Relaxed structures: P63/mmc WSe2(0001) on R-3m RbTmO2(0001)

2 cells of WSe2(0001) on 2 of RbTmO2(0001), with [11-20] along [11-20]; the film is strained by +3.1% and +3.1% in the plane and −1.2% along its normal. The learned potential PET-MAD placed the film on the substrate, for up to three pairs of terminations. DFT then relaxed up to 6 Å on each side of the interface, with the rest of the substrate held and the rest of the film rigid, and the same atoms of each slab alone.

The interface (12 O, 6 Rb, 16 Se, 6 Tm and 8 W atoms), relaxed in r2SCAN+rVV10:
48
Lattice="-1.7016 2.9473 0 -5.1049 -2.9473 0 0 0 60.48" pbc="T T F"
Rb -3.53 -0.075 7.661
O -1.765 -1.016 9.509
O -5.065 -0.956 9.614
Tm -1.697 0.988 10.62
Tm -3.416 -1.97 10.768
O -3.381 0.017 11.912
O -0.038 -0.019 11.86
Rb -5.105 -0.982 13.964
Rb -1.702 -0.982 13.964
O -3.403 -1.965 16.071
O -1.702 0.982 16.071
Tm -3.403 0 17.194
Tm 0 0 17.194
O -5.105 -0.982 18.318
O -1.702 -0.982 18.318
Rb -3.403 -1.965 20.424
Rb -1.702 0.982 20.424
O -5.082 -2.923 22.541
O -3.434 -0.007 22.49
Tm -1.701 -0.97 23.594
Tm -5.126 -0.983 23.725
O -1.755 0.963 24.688
O -3.354 -1.923 24.784
Rb -3.312 0.078 26.661
Se -3.354 -1.798 29.894
Se -1.647 1.154 29.887
W -5.058 -2.78 31.515
W -3.347 0.171 31.514
Se -3.351 -1.796 33.14
Se -1.65 1.152 33.144
Se -5.061 -2.772 36.368
Se -3.359 0.176 36.368
W -3.36 -1.79 38.002
W -1.658 1.157 38.002
Se -5.061 -2.771 39.635
Se -3.359 0.177 39.635
Se -3.357 -1.789 42.835
Se -1.656 1.159 42.835
W -5.059 -2.771 44.467
W -3.357 0.176 44.467
Se -3.356 -1.79 46.098
Se -1.655 1.157 46.098
Se -5.073 -2.77 49.433
Se -3.372 0.177 49.433
W -3.37 -1.787 51.061
W -1.669 1.16 51.061
Se -5.073 -2.77 52.692
Se -3.371 0.177 52.692

The strained slab of P63/mmc WSe2(0001) alone (16 Se and 8 W atoms), relaxed in r2SCAN+rVV10:
24
Lattice="-1.7016 2.9473 0 -5.1049 -2.9473 0 0 0 36" pbc="T T F"
Se -3.364 -1.781 6.572
Se -1.663 1.166 6.572
W -5.066 -2.764 8.201
W -3.364 0.184 8.201
Se -3.364 -1.781 9.832
Se -1.662 1.166 9.832
Se -5.073 -2.778 13.137
Se -3.371 0.169 13.137
W -3.372 -1.796 14.77
W -1.67 1.151 14.77
Se -5.073 -2.777 16.403
Se -3.371 0.171 16.403
Se -3.369 -1.795 19.604
Se -1.668 1.153 19.604
W -5.071 -2.777 21.235
W -3.369 0.17 21.235
Se -3.368 -1.796 22.867
Se -1.667 1.151 22.867
Se -5.085 -2.776 26.201
Se -3.384 0.171 26.201
W -3.382 -1.793 27.83
W -1.681 1.154 27.83
Se -5.085 -2.776 29.461
Se -3.383 0.171 29.461
